Relaxed point defects in BeGa2O4 (R-3)

Each is one defect in a periodic cell, named by the atoms that it adds and removes. Nearby atoms may have rearranged, and its site needn't be the most stable one. Unless it was free, the lattice is the bulk crystal's, which may come from another functional.

One interstitial H atom (Be12Ga24HO48, charge +1), loosely relaxed in r2SCAN:
85
Lattice="6.7222 -3.8811 5.9635 -6.7222 -3.8811 5.9635 0 -7.7621 -5.9635" pbc="T T T"
O -2.138 -9.086 -3.738
O 2.217 -8.954 -3.741
O -0.07 -5.217 -3.74
Ga -1.637 -9.999 -2.223
Ga 2.772 -8.096 -2.213
Ga -1.127 -5.208 -2.219
Ga 1.112 -10.306 -0.77
Ga -2.758 -7.468 -0.8
Ga 1.606 -5.585 -0.748
O -1.988 -9.16 -0.619
O 2.198 -8.788 -0.609
O -0.22 -5.313 -0.613
Ga -4.004 -11.838 0.745
O -2.205 -11.515 0.733
Be -1.54 -10.024 0.735
Ga 5.538 -9.205 0.732
O 4.345 -7.818 0.741
O -2.249 -6.544 0.719
Be -1.171 -5.278 0.744
O -2.13 -3.967 0.749
Ga -1.534 -2.235 0.739
O 0.082 -10.301 0.754
Be 2.719 -7.992 0.751
O 2.188 -6.409 0.762
O 4.501 -10.712 0.862
O -4.78 -10.165 0.881
O 0.299 -2.39 0.858
O -1.921 -9.233 2.108
O 2.195 -8.68 2.111
O -0.306 -5.426 2.105
O 2.135 -3.792 2.139
Be 4.002 -11.425 2.225
Ga 1.187 -10.208 2.236
Ga -2.574 -7.543 2.198
Be 1.169 -2.468 2.221
O 2.372 -11.605 2.27
Be -5.223 -9.493 2.253
Ga 1.524 -5.514 2.25
O -0.221 -13.123 2.363
O 4.73 -5.275 2.364
O -4.502 -4.898 2.361
O -4.468 -7.85 2.49
O 4.501 -10.594 3.579
O -4.739 -10.271 3.602
H -4.422 -7.81 3.586
O 0.215 -2.481 3.582
Be -1.172 -13.076 3.722
O -2.132 -11.746 3.722
Ga -1.516 -10.027 3.723
Ga 2.701 -7.958 3.719
O 4.505 -7.617 3.722
Be 5.161 -6.12 3.727
Ga -1.166 -5.295 3.725
Be -3.996 -4.083 3.733
O -2.373 -3.921 3.721
O -2.169 -6.841 3.834
O 1.916 -6.301 3.85
O 0.309 -10.16 3.851
O -4.376 -7.735 4.964
O -0.301 -13.178 5.089
O 4.834 -5.317 5.089
O -4.514 -4.802 5.097
Ga 1.525 -13.276 5.221
Be 1.174 -10.222 5.215
O -2.162 -9.104 5.202
O 2.224 -8.952 5.207
Be -2.671 -7.551 5.19
Ga -5.569 -6.29 5.223
Be 1.555 -5.513 5.216
O -0.075 -5.238 5.212
O 2.211 -4.013 5.2
Ga 4.011 -3.68 5.215
O 2.142 -11.547 5.325
O -2.26 -6.724 6.547
O 0.2 -10.217 6.569
O 2.03 -6.344 6.571
Ga -1.669 -10.011 6.731
Ga 2.771 -8.051 6.716
Ga -1.12 -5.233 6.725
Ga 1.072 -10.218 8.161
Ga -2.761 -7.46 8.167
Ga 1.638 -5.527 8.172
O 0.072 -10.298 9.69
O -2.268 -6.553 9.687
O 2.164 -6.413 9.704

One interstitial H atom (Be12Ga24HO48, charge -1), loosely relaxed in r2SCAN:
85
Lattice="6.7222 -3.8811 5.9635 -6.7222 -3.8811 5.9635 0 -7.7621 -5.9635" pbc="T T T"
O -2.168 -9.097 -3.737
O 2.178 -8.911 -3.718
O -0.005 -5.256 -3.709
Ga -1.635 -9.999 -2.222
Ga -1.107 -5.195 -2.223
Ga 2.555 -7.962 -2.147
H 0.964 -7.39 -1.485
Ga 1.62 -5.688 -0.909
Ga 1.158 -10.318 -0.78
Ga -2.785 -7.433 -0.809
O -2.027 -9.142 -0.642
O 2.472 -9.022 -0.557
O -0.2 -5.21 -0.628
Ga -4.039 -11.831 0.748
O -2.233 -11.474 0.734
O 0.074 -10.313 0.705
Be -1.541 -9.979 0.711
O -2.229 -6.52 0.692
O 2.201 -6.461 0.708
Be -1.165 -5.256 0.714
O -2.144 -3.943 0.742
Ga -1.523 -2.212 0.723
O -4.81 -10.158 0.797
Ga 5.591 -9.219 0.767
Be 2.773 -8.055 0.758
O 4.395 -7.83 0.838
O 4.578 -10.75 0.864
O 0.3 -2.361 0.853
O -1.812 -9.138 2.053
O 2.179 -8.708 2.114
O -4.483 -7.797 2.055
O -0.308 -5.395 2.086
O 2.359 -11.585 2.183
Be 3.995 -11.414 2.212
Ga 1.119 -10.214 2.24
Be -5.041 -9.305 2.157
Ga -2.679 -7.532 2.186
Ga 1.534 -5.518 2.157
O 2.133 -3.777 2.213
Be 1.167 -2.444 2.222
O -0.234 -13.041 2.348
O 4.718 -5.28 2.352
O -4.515 -4.88 2.353
O -4.197 -9.943 3.42
O 4.487 -10.569 3.561
O 0.218 -2.461 3.592
Be -1.233 -13.028 3.725
O -2.244 -11.77 3.742
Ga -1.695 -10.028 3.672
Ga 2.694 -7.953 3.697
O 4.498 -7.611 3.735
Be 5.17 -6.107 3.72
Ga -1.19 -5.318 3.699
Be -4.017 -4.094 3.726
O -2.381 -3.918 3.724
O 0.201 -10.157 3.821
O -2.257 -6.814 3.822
O 1.876 -6.312 3.792
O -0.322 -13.12 5.085
O 2.113 -11.525 5.114
O 4.814 -5.308 5.079
O -4.53 -4.822 5.093
Ga 1.505 -13.253 5.163
Be 1.107 -10.213 5.164
O -2.102 -9.063 5.211
O 2.196 -8.941 5.186
O -4.376 -7.801 5.204
Be -2.758 -7.565 5.193
Ga -5.525 -6.388 5.211
Be 1.533 -5.529 5.17
O -0.099 -5.245 5.19
O 2.215 -4.061 5.18
Ga 4.002 -3.642 5.208
O 0.199 -10.193 6.548
O 1.979 -6.363 6.541
O -2.264 -6.692 6.552
Ga -1.654 -10.006 6.713
Ga 2.759 -8.058 6.705
Ga -1.146 -5.194 6.711
Ga 1.106 -10.255 8.144
Ga 1.621 -5.508 8.136
Ga -2.763 -7.458 8.153
O 0.086 -10.293 9.676
O -2.178 -6.606 9.667
O 2.13 -6.423 9.657

One interstitial H atom (Be12Ga24HO48, atomic moments summing to 0.5 μB), relaxed in r2SCAN:
85
Lattice="6.7222 -3.8811 5.9635 -6.7222 -3.8811 5.9635 0 -7.7621 -5.9635" pbc="T T T"
O -2.139 -9.08 -3.756
O 2.243 -8.948 -3.757
O -0.068 -5.215 -3.756
Ga -1.637 -9.991 -2.235
Ga 2.776 -8.056 -2.236
Ga -1.108 -5.202 -2.236
H 0.064 -7.753 -1.501
Ga 1.13 -10.296 -0.796
Ga -2.754 -7.442 -0.795
Ga 1.655 -5.507 -0.795
O -2.02 -9.16 -0.635
O 2.256 -8.805 -0.634
O -0.198 -5.277 -0.634
Ga -4.004 -11.832 0.718
O -2.202 -11.494 0.722
O 0.088 -10.28 0.722
Be -1.542 -9.996 0.724
Ga 5.551 -9.186 0.72
Be 2.735 -7.97 0.727
O 4.362 -7.789 0.722
O -2.22 -6.548 0.723
O 2.156 -6.42 0.723
Be -1.16 -5.276 0.725
O -2.126 -3.955 0.725
Ga -1.511 -2.228 0.718
O 4.525 -10.704 0.842
O -4.809 -10.184 0.844
O 0.317 -2.353 0.842
O -1.89 -9.196 2.087
O 2.22 -8.676 2.089
O -0.295 -5.377 2.089
O 2.382 -11.587 2.208
Be 4.011 -11.41 2.205
Ga 1.191 -10.193 2.21
Be -5.159 -9.383 2.207
O -4.498 -7.885 2.207
Ga -2.694 -7.549 2.21
Ga 1.533 -5.509 2.214
O 2.147 -3.779 2.204
Be 1.182 -2.456 2.205
O -0.201 -13.068 2.347
O 4.724 -5.269 2.346
O -4.494 -4.904 2.345
O 4.496 -10.579 3.566
O -4.684 -10.219 3.565
O 0.219 -2.451 3.566
Be -1.161 -13.048 3.706
O -2.123 -11.721 3.699
Ga -1.513 -9.993 3.697
Ga 2.721 -7.947 3.699
O 4.522 -7.608 3.701
Be 5.186 -6.11 3.706
Ga -1.173 -5.302 3.7
Be -3.995 -4.086 3.707
O -2.367 -3.913 3.701
O 0.315 -10.118 3.822
O -2.197 -6.823 3.821
O 1.913 -6.302 3.823
O -0.294 -13.136 5.073
O 4.829 -5.314 5.072
O -4.505 -4.795 5.071
Ga 1.534 -13.267 5.199
O 2.143 -11.536 5.193
Be 1.183 -10.21 5.187
O -2.141 -9.085 5.186
O 2.248 -8.946 5.185
O -4.334 -7.704 5.19
Be -2.705 -7.531 5.187
Ga -5.53 -6.315 5.194
Be 1.556 -5.505 5.189
O -0.071 -5.215 5.187
O 2.223 -4.009 5.19
Ga 4.024 -3.667 5.195
O 0.223 -10.185 6.547
O -2.207 -6.714 6.549
O 2.017 -6.347 6.549
Ga -1.63 -9.985 6.71
Ga 2.772 -8.053 6.708
Ga -1.109 -5.207 6.71
Ga 1.128 -10.292 8.149
Ga -2.75 -7.444 8.151
Ga 1.652 -5.511 8.15
O 0.091 -10.281 9.67
O -2.221 -6.552 9.672
O 2.162 -6.412 9.673
